Relaxed structures from a DFT study of an S vacancy near the interface of h-BN on monolayer MoS2

They can include metastable forms and reference structures, such as a clean host or a free molecule. Learned potentials proposed many of the starting structures, and made any amorphous part.

A periodic cell (B252Mo52N252S103, charge -1, net moment 1 μB), relaxed in HSE06+D3(BJ):
659
Lattice="11.4385 19.8119 0 -11.4384 19.8119 0 0 0 16.3476" pbc="T T T"
S -4.505 10.531 1.547
S 3.841 11.269 1.544
S 0.771 12.03 1.546
S -2.308 12.811 1.545
S -5.392 13.583 1.542
S 6.043 13.567 1.536
S 2.964 14.332 1.536
S -0.11 15.097 1.538
S -3.191 15.871 1.54
S 8.249 15.864 1.536
S -6.275 16.64 1.54
S 5.167 16.626 1.534
S -9.352 17.401 1.541
S 2.088 17.388 1.534
S -0.99 18.156 1.538
S 10.453 18.161 1.54
S -4.074 18.927 1.542
S 7.375 18.921 1.537
S -7.156 19.701 1.549
S 4.292 19.677 1.536
S 1.209 20.439 1.537
S -1.875 21.208 1.543
S 9.583 21.219 1.548
S 6.498 21.968 1.541
S 3.415 22.725 1.539
S 0.327 23.49 1.542
S 5.62 25.016 1.543
S 2.534 25.777 1.542
S -0.557 26.537 1.548
S 4.736 28.063 1.543
S 1.65 28.823 1.543
S -1.436 29.576 1.546
S -4.525 30.319 1.546
S 3.849 31.109 1.542
S 0.768 31.867 1.54
S -2.315 32.619 1.539
S 2.964 34.159 1.539
S -0.111 34.917 1.538
S 0.375 3.75 1.598
S -0.492 6.724 1.582
S -3.615 7.488 1.552
S 4.68 8.173 1.579
S 1.661 8.922 1.579
S -1.415 9.755 1.567
S -10.224 20.464 1.558
S -4.961 21.98 1.558
S -8.036 22.811 1.597
S -2.765 24.257 1.552
S 8.705 24.26 1.558
S -5.882 25.037 1.581
S -3.651 27.289 1.567
Mo -1.422 3.178 3.095
Mo -2.304 6.225 3.097
Mo 2.955 7.679 3.144
Mo -0.101 8.491 3.117
Mo -3.189 9.265 3.087
Mo 5.155 10.004 3.084
Mo 2.091 10.763 3.084
Mo -0.99 11.545 3.083
Mo -4.072 12.313 3.077
Mo -7.153 13.077 3.073
Mo 4.284 13.061 3.069
Mo 1.208 13.824 3.07
Mo -1.871 14.597 3.072
Mo -4.953 15.365 3.072
Mo 6.486 15.353 3.066
Mo -8.034 16.127 3.072
Mo 3.406 16.116 3.066
Mo 0.33 16.881 3.068
Mo -2.751 17.65 3.071
Mo 8.69 17.645 3.069
Mo -5.835 18.417 3.074
Mo 5.611 18.406 3.067
Mo -8.911 19.176 3.08
Mo 2.53 19.167 3.067
Mo -0.55 19.933 3.071
Mo 10.89 19.936 3.079
Mo -3.632 20.7 3.078
Mo 7.816 20.697 3.072
Mo -6.714 21.469 3.095
Mo 4.734 21.454 3.07
Mo -9.785 22.236 3.105
Mo 1.652 22.216 3.071
Mo -1.432 22.983 3.077
Mo 6.934 23.745 3.078
Mo -4.513 23.752 3.097
Mo 3.855 24.505 3.073
Mo 0.772 25.268 3.075
Mo -2.311 26.028 3.087
Mo -5.403 26.783 3.117
Mo 6.054 26.794 3.078
Mo 2.974 27.555 3.075
Mo -0.11 28.314 3.078
Mo -3.194 29.07 3.084
Mo 5.17 29.841 3.076
Mo 2.089 30.601 3.074
Mo -0.992 31.356 3.073
Mo -4.077 32.109 3.071
Mo 1.206 33.647 3.071
Mo -1.873 34.403 3.069
Mo 0.328 36.696 3.072
Mo 0.759 5.495 3.187
Mo -7.562 24.535 3.184
S -3.636 7.491 4.62
S 4.709 8.246 4.648
S 1.668 9 4.648
S -1.435 9.779 4.627
S -4.514 10.538 4.613
S 3.845 11.286 4.606
S 0.775 12.048 4.609
S -2.311 12.821 4.609
S -5.395 13.587 4.606
S 6.042 13.572 4.6
S 2.966 14.336 4.6
S -0.107 15.101 4.601
S -3.19 15.872 4.603
S 8.246 15.864 4.599
S -6.275 16.637 4.604
S 5.166 16.626 4.598
S -9.354 17.393 4.607
S 2.089 17.388 4.599
S -0.988 18.154 4.602
S 10.448 18.153 4.605
S -4.071 18.921 4.606
S 7.371 18.916 4.601
S -7.152 19.68 4.614
S 4.291 19.674 4.6
S -10.231 20.438 4.617
S 1.212 20.436 4.602
S -1.869 21.202 4.607
S 9.568 21.202 4.613
S -4.948 21.964 4.617
S 6.493 21.962 4.604
S 3.415 22.722 4.603
S 0.333 23.486 4.606
S -2.744 24.249 4.619
S 8.686 24.252 4.618
S 5.613 25.013 4.608
S 2.536 25.775 4.606
S -0.545 26.538 4.613
S -3.623 27.301 4.627
S 4.732 28.064 4.609
S 1.653 28.825 4.608
S -1.429 29.583 4.611
S -4.52 30.337 4.611
S 3.847 31.112 4.606
S 0.768 31.869 4.605
S -2.316 32.623 4.602
S 2.963 34.159 4.604
S -0.114 34.915 4.603
S 0.323 3.665 4.66
S 2.527 5.949 4.684
S -0.578 6.735 4.678
S -8.029 22.714 4.659
S -5.802 25.006 4.676
B 0.109 1.087 7.922
N -0.981 2.03 7.934
N -2.615 6.746 7.918
B -2.342 8.161 7.91
B -4.794 8.633 7.887
N -0.981 8.632 7.931
N -3.432 9.105 7.889
B 4.192 9.104 7.925
B 1.741 9.575 7.926
B -0.71 10.048 7.912
N 3.103 10.048 7.914
B -3.16 10.521 7.911
N 0.652 10.52 7.905
B -5.611 10.993 7.912
N -1.799 10.993 7.916
B 5.827 10.992 7.92
N -4.249 11.465 7.933
B 3.376 11.463 7.904
N -6.7 11.936 7.918
B 0.924 11.935 7.894
N 4.739 11.936 7.925
B -1.527 12.408 7.931
N 2.287 12.407 7.892
N -0.165 12.88 7.91
B -6.427 13.351 7.946
B 5.011 13.35 7.947
B 2.56 13.822 7.899
N -7.517 14.294 7.93
B 0.107 14.294 7.909
N 3.922 14.293 7.93
N 1.469 14.765 7.89
N -0.983 15.238 7.937
B -7.245 15.709 7.933
B 4.194 15.708 7.929
B 1.742 16.18 7.883
N -8.334 16.652 7.899
B -0.711 16.652 7.912
N 3.104 16.651 7.892
N 0.651 17.124 7.877
B -5.612 17.595 7.942
N -1.8 17.596 7.924
B 5.827 17.595 7.935
N 9.638 17.596 7.927
B -8.062 18.068 7.896
N -4.251 18.067 7.943
B 3.376 18.067 7.885
N 7.188 18.067 7.939
B -10.514 18.54 7.883
N -6.701 18.539 7.912
B 0.924 18.54 7.873
N 4.738 18.538 7.9
N -9.152 19.012 7.885
B -1.527 19.011 7.897
N 2.287 19.011 7.87
B 9.912 19.011 7.902
B -3.978 19.482 7.907
N -0.165 19.483 7.882
B 7.461 19.482 7.902
B -6.429 19.955 7.905
N -2.616 19.954 7.895
B 5.01 19.954 7.889
N 8.823 19.954 7.897
B -8.88 20.428 7.915
N -5.067 20.426 7.898
B 2.559 20.427 7.895
N 6.371 20.426 7.886
N -7.518 20.899 7.921
B 0.108 20.899 7.907
N 3.92 20.899 7.898
N -9.968 21.371 7.948
B -2.343 21.37 7.898
N 1.47 21.371 7.924
B 9.097 21.37 7.9
B -4.795 21.842 7.899
N -0.981 21.842 7.921
B 6.644 21.842 7.885
B -7.247 22.315 7.948
N -3.432 22.313 7.898
B 4.192 22.315 7.921
N 8.006 22.313 7.891
N -5.885 22.786 7.927
N 5.554 22.786 7.904
B -3.16 23.729 7.916
B 8.28 23.729 7.909
B -5.613 24.201 7.937
N -1.797 24.2 7.946
B 5.827 24.201 7.912
N -4.25 24.672 7.919
N 7.189 24.672 7.902
N 4.736 25.144 7.941
B -1.526 25.614 7.947
B -3.978 26.086 7.912
B 7.462 26.087 7.9
N -2.615 26.557 7.916
B 5.009 26.558 7.92
N -5.068 27.03 7.911
N 6.371 27.03 7.891
B 0.108 27.501 7.944
N 3.919 27.501 7.929
B -2.343 27.973 7.903
N 1.469 27.972 7.943
B -4.795 28.445 7.899
N -0.981 28.444 7.912
N -3.433 28.917 7.89
B 4.193 28.916 7.901
N -5.884 29.389 7.907
B 1.741 29.388 7.902
N 5.555 29.389 7.89
B -0.71 29.86 7.896
N 3.103 29.86 7.893
B -3.161 30.333 7.907
N 0.652 30.332 7.887
N -1.799 30.805 7.905
N -4.249 31.277 7.934
B 3.377 31.276 7.891
B 0.924 31.748 7.882
B -1.527 32.22 7.923
N 2.287 32.219 7.883
N -0.165 32.692 7.902
B 2.56 33.635 7.896
B 0.107 34.107 7.906
N 1.469 34.578 7.89
N -0.983 35.05 7.936
B 1.742 35.993 7.887
B -0.71 36.465 7.915
N 0.652 36.936 7.883
N -0.165 39.295 7.893
B -0.707 3.445 7.969
N 0.653 3.916 8.023
N -1.797 4.388 7.952
B 0.925 5.331 8.031
B -1.525 5.803 7.96
N 2.286 5.803 8.045
N -0.164 6.274 8.007
B 2.558 7.217 7.997
B 0.108 7.688 7.972
N 3.919 7.689 7.964
N 1.469 8.16 7.977
B -3.977 12.88 7.968
N -2.616 13.352 7.972
N -5.066 13.823 7.987
N 6.372 13.822 7.985
B -2.344 14.766 7.971
B -4.795 15.237 7.989
B 6.644 15.237 7.985
N -3.433 15.709 7.993
N 8.005 15.709 7.99
N -5.884 16.18 7.969
N 5.555 16.18 7.964
B -3.162 17.124 7.955
B 8.277 17.123 7.954
B -9.696 22.786 7.995
B 1.742 22.786 7.963
N -8.335 23.258 8.005
B -0.708 23.257 7.953
N 3.103 23.258 7.966
N 0.653 23.728 7.989
B -8.064 24.672 8.013
B 3.375 24.672 7.971
N -6.702 25.144 7.978
B 0.925 25.143 7.993
N 2.286 25.615 7.995
N -0.164 26.086 7.976
B -6.43 26.558 7.95
B 2.558 27.029 7.958
B -3.977 32.691 7.965
N -2.616 33.163 7.966
B -2.344 34.578 7.968
N -6.429 13.349 11.25
B 6.372 13.82 11.25
B -7.518 14.292 11.249
B 1.47 14.764 11.25
N -4.794 15.236 11.25
B -0.981 15.236 11.25
N 6.644 15.236 11.247
B -3.433 15.707 11.25
N 4.193 15.707 11.247
B 8.006 15.708 11.247
N 1.742 16.179 11.247
B 5.555 16.179 11.246
N -0.709 16.651 11.248
B 3.104 16.651 11.246
N -3.16 17.123 11.25
B 0.652 17.122 11.247
N 8.278 17.123 11.247
B -1.799 17.594 11.249
N 5.827 17.594 11.246
B 9.64 17.595 11.25
N 3.376 18.066 11.245
B 7.189 18.066 11.247
N 0.925 18.538 11.246
B 4.738 18.538 11.246
N -1.526 19.01 11.25
B 2.287 19.009 11.245
B -0.165 19.481 11.248
N 7.461 19.481 11.25
N 5.01 19.953 11.247
N 2.559 20.424 11.246
B 6.372 20.425 11.25
N 0.108 20.896 11.249
B 3.921 20.896 11.247
B 1.47 21.368 11.248
N 4.193 22.311 11.249
N 1.742 22.783 11.249
B 3.104 23.255 11.249
N 3.376 31.274 11.25
N 0.925 31.746 11.249
N -1.526 32.217 11.25
B 2.287 32.217 11.249
B -0.164 32.689 11.249
B -2.616 33.161 11.249
N 2.559 33.632 11.249
N 0.108 34.104 11.248
N -2.343 34.576 11.248
B 1.47 34.576 11.249
B -0.981 35.048 11.248
N -0.709 36.463 11.249
N 0.108 1.084 11.265
B -0.982 2.028 11.266
N -0.71 3.443 11.274
B 0.652 3.914 11.28
B -1.799 4.386 11.271
N 0.925 5.33 11.286
N -1.527 5.801 11.275
B 2.287 5.801 11.287
B -0.164 6.273 11.281
B -2.615 6.745 11.268
N 2.559 7.217 11.287
N 0.108 7.688 11.28
B 3.921 7.688 11.282
N -2.343 8.16 11.268
B 1.47 8.16 11.281
N -4.794 8.632 11.258
B -0.981 8.631 11.272
B -3.432 9.103 11.261
N 4.193 9.104 11.275
N 1.742 9.575 11.275
N -0.709 10.047 11.267
B 3.103 10.047 11.271
N -3.16 10.518 11.259
B 0.653 10.518 11.268
N -5.611 10.99 11.253
B -1.798 10.99 11.261
N 5.827 10.99 11.261
B -4.249 11.462 11.254
N 3.376 11.462 11.263
B -6.701 11.934 11.25
N 0.925 11.934 11.261
B 4.737 11.933 11.259
N -1.526 12.405 11.256
B 2.287 12.405 11.259
N -3.977 12.877 11.252
B -0.164 12.877 11.256
B -2.615 13.349 11.253
N 5.01 13.349 11.252
B -5.067 13.82 11.25
N 2.559 13.82 11.252
N 0.108 14.292 11.251
B 3.92 14.292 11.25
N -2.343 14.764 11.25
N -7.246 15.707 11.25
B -5.884 16.179 11.251
B -8.335 16.651 11.252
N -5.611 17.594 11.253
N -8.063 18.066 11.255
B -4.25 18.066 11.252
N -10.514 18.538 11.256
B -6.701 18.538 11.257
B -9.152 19.01 11.259
N 9.912 19.01 11.253
N -3.977 19.481 11.255
N -6.428 19.953 11.262
B -2.616 19.953 11.254
B 8.823 19.953 11.254
N -8.879 20.424 11.266
B -5.067 20.425 11.261
B -7.518 20.896 11.268
B -9.969 21.368 11.27
N -2.343 21.368 11.256
N 9.095 21.368 11.259
N -4.794 21.84 11.266
B -0.982 21.84 11.253
N 6.644 21.84 11.253
N -7.245 22.311 11.275
B -3.433 22.311 11.262
B 8.006 22.311 11.258
N -9.696 22.783 11.279
B -5.884 22.783 11.273
B 5.555 22.783 11.252
B -8.335 23.255 11.281
N -0.709 23.255 11.255
N -3.161 23.726 11.264
B 0.652 23.726 11.252
N 8.278 23.726 11.263
N -5.611 24.198 11.277
B -1.799 24.198 11.259
N 5.827 24.198 11.254
N -8.062 24.67 11.287
B -4.25 24.67 11.271
N 3.376 24.67 11.251
B 7.189 24.67 11.26
B -6.701 25.142 11.282
N 0.925 25.142 11.253
B 4.738 25.141 11.253
N -1.527 25.613 11.259
B 2.287 25.613 11.252
N -3.977 26.085 11.27
B -0.165 26.085 11.255
N 7.461 26.085 11.262
N -6.428 26.557 11.281
B -2.616 26.557 11.263
N 5.01 26.557 11.254
B -5.067 27.028 11.274
N 2.559 27.029 11.252
B 6.372 27.028 11.258
N 0.108 27.5 11.254
B 3.921 27.5 11.252
N -2.343 27.972 11.261
B 1.47 27.972 11.252
N -4.794 28.444 11.269
B -0.982 28.443 11.256
B -3.433 28.915 11.262
N 4.193 28.915 11.252
B -5.884 29.387 11.268
N 1.742 29.387 11.251
B 5.555 29.387 11.254
N -0.709 29.859 11.253
B 3.104 29.859 11.251
N -3.16 30.33 11.257
B 0.653 30.33 11.251
B -1.799 30.802 11.253
B -4.25 31.274 11.256
N -3.977 32.689 11.251
N 1.742 35.991 11.25
B 0.653 36.935 11.251
B -0.164 39.293 11.258
B -3.976 12.876 14.537
N -2.615 13.348 14.533
N -5.065 13.818 14.512
N 6.374 13.818 14.511
B -2.343 14.762 14.527
B -4.793 15.233 14.509
B 6.646 15.233 14.505
N -3.432 15.705 14.504
N 8.007 15.705 14.501
N -5.882 16.176 14.53
N 5.556 16.176 14.524
B -3.16 17.119 14.542
B 8.279 17.119 14.539
B 1.744 22.782 14.533
N 3.105 23.254 14.529
N 0.655 23.724 14.513
B 3.377 24.668 14.528
B 0.926 25.139 14.512
N 2.288 25.611 14.506
N -0.163 26.082 14.535
B 2.56 27.025 14.544
B -3.976 32.687 14.536
N -2.614 33.159 14.529
B -2.343 34.574 14.525
B 0.11 1.083 14.603
N -0.979 2.026 14.593
B -0.706 3.441 14.577
N 0.654 3.912 14.553
N -1.796 4.384 14.587
B 0.926 5.327 14.573
B -1.524 5.798 14.591
N 2.287 5.799 14.598
N -0.163 6.27 14.57
N -2.614 6.742 14.616
B 2.559 7.214 14.603
B 0.109 7.685 14.595
N 3.921 7.686 14.611
B -2.342 8.157 14.625
N 1.47 8.157 14.596
B -4.793 8.63 14.628
N -0.98 8.629 14.614
N -3.431 9.102 14.633
B 4.194 9.1 14.626
B 1.742 9.572 14.622
B -0.708 10.044 14.622
N 3.104 10.044 14.628
B -3.159 10.517 14.607
N 0.653 10.516 14.628
B -5.609 10.989 14.593
N -1.798 10.989 14.607
B 5.829 10.988 14.601
N -4.248 11.461 14.576
B 3.378 11.459 14.619
N -6.698 11.932 14.581
B 0.926 11.932 14.625
N 4.74 11.932 14.589
B -1.526 12.404 14.582
N 2.288 12.403 14.622
N -0.164 12.876 14.6
B -6.426 13.347 14.552
B 5.013 13.346 14.554
B 2.561 13.818 14.602
N -7.515 14.29 14.566
B 0.108 14.291 14.591
N 3.923 14.29 14.566
N 1.471 14.762 14.605
N -0.982 15.234 14.558
B -7.243 15.705 14.565
B 4.195 15.704 14.561
B 1.743 16.177 14.607
N -8.333 16.647 14.603
B -0.709 16.648 14.58
N 3.106 16.648 14.596
N 0.653 17.12 14.612
B -5.61 17.591 14.562
N -1.799 17.592 14.57
B 5.828 17.59 14.554
N 9.64 17.591 14.571
B -8.061 18.063 14.613
N -4.249 18.063 14.56
B 3.378 18.063 14.603
N 7.189 18.062 14.554
B -10.512 18.536 14.625
N -6.699 18.534 14.6
B 0.926 18.535 14.617
N 4.739 18.534 14.588
N -9.15 19.007 14.629
B -1.526 19.007 14.6
N 2.288 19.007 14.617
B 9.913 19.006 14.603
B -3.977 19.478 14.602
N -0.163 19.479 14.61
B 7.462 19.477 14.596
N -2.614 19.95 14.609
N 8.824 19.95 14.608
B -6.428 19.95 14.616
B 5.011 19.95 14.602
B -8.878 20.423 14.613
N -5.066 20.422 14.622
B 2.56 20.423 14.594
N 6.373 20.422 14.611
N -7.517 20.895 14.611
B 0.11 20.895 14.588
N 3.922 20.895 14.592
N -9.967 21.366 14.589
B -2.341 21.366 14.612
N 1.472 21.367 14.568
B 9.098 21.366 14.614
B -4.793 21.838 14.63
N -0.979 21.838 14.583
B 6.645 21.838 14.617
B -7.245 22.31 14.602
N -3.43 22.309 14.625
B 4.194 22.31 14.574
N 8.008 22.309 14.621
B -9.695 22.782 14.57
N -5.883 22.782 14.618
N 5.555 22.782 14.596
N -8.334 23.253 14.571
B -0.707 23.253 14.556
B -3.158 23.725 14.614
B 8.281 23.724 14.613
B -5.611 24.197 14.618
N -1.796 24.196 14.575
B 5.828 24.197 14.594
B -8.061 24.668 14.591
N -4.248 24.668 14.625
N 7.19 24.668 14.615
N -6.7 25.14 14.6
N 4.738 25.14 14.562
B -1.524 25.611 14.574
B -3.976 26.083 14.63
B 7.463 26.083 14.622
B -6.428 26.554 14.619
N -2.613 26.554 14.614
B 5.01 26.554 14.587
N -5.066 27.026 14.638
N 6.372 27.026 14.623
B 0.109 27.497 14.564
N 3.921 27.498 14.574
B -2.341 27.969 14.619
N 1.47 27.969 14.56
B -4.793 28.441 14.639
N -0.98 28.44 14.6
N -3.431 28.913 14.635
B 4.194 28.912 14.603
N -5.882 29.385 14.631
B 1.743 29.384 14.598
N 5.556 29.385 14.617
B -0.708 29.856 14.609
N 3.105 29.856 14.607
B -3.159 30.329 14.607
N 0.654 30.328 14.613
N -1.797 30.801 14.6
N -4.248 31.273 14.578
B 3.378 31.272 14.607
B 0.926 31.744 14.615
B -1.526 32.216 14.576
N 2.288 32.215 14.613
N -0.164 32.688 14.594
B 2.561 33.63 14.6
B 0.108 34.103 14.589
N 1.471 34.573 14.605
N -0.981 35.046 14.557
B 1.743 35.989 14.612
B -0.709 36.46 14.582
N 0.653 36.932 14.617
N -0.163 39.291 14.618
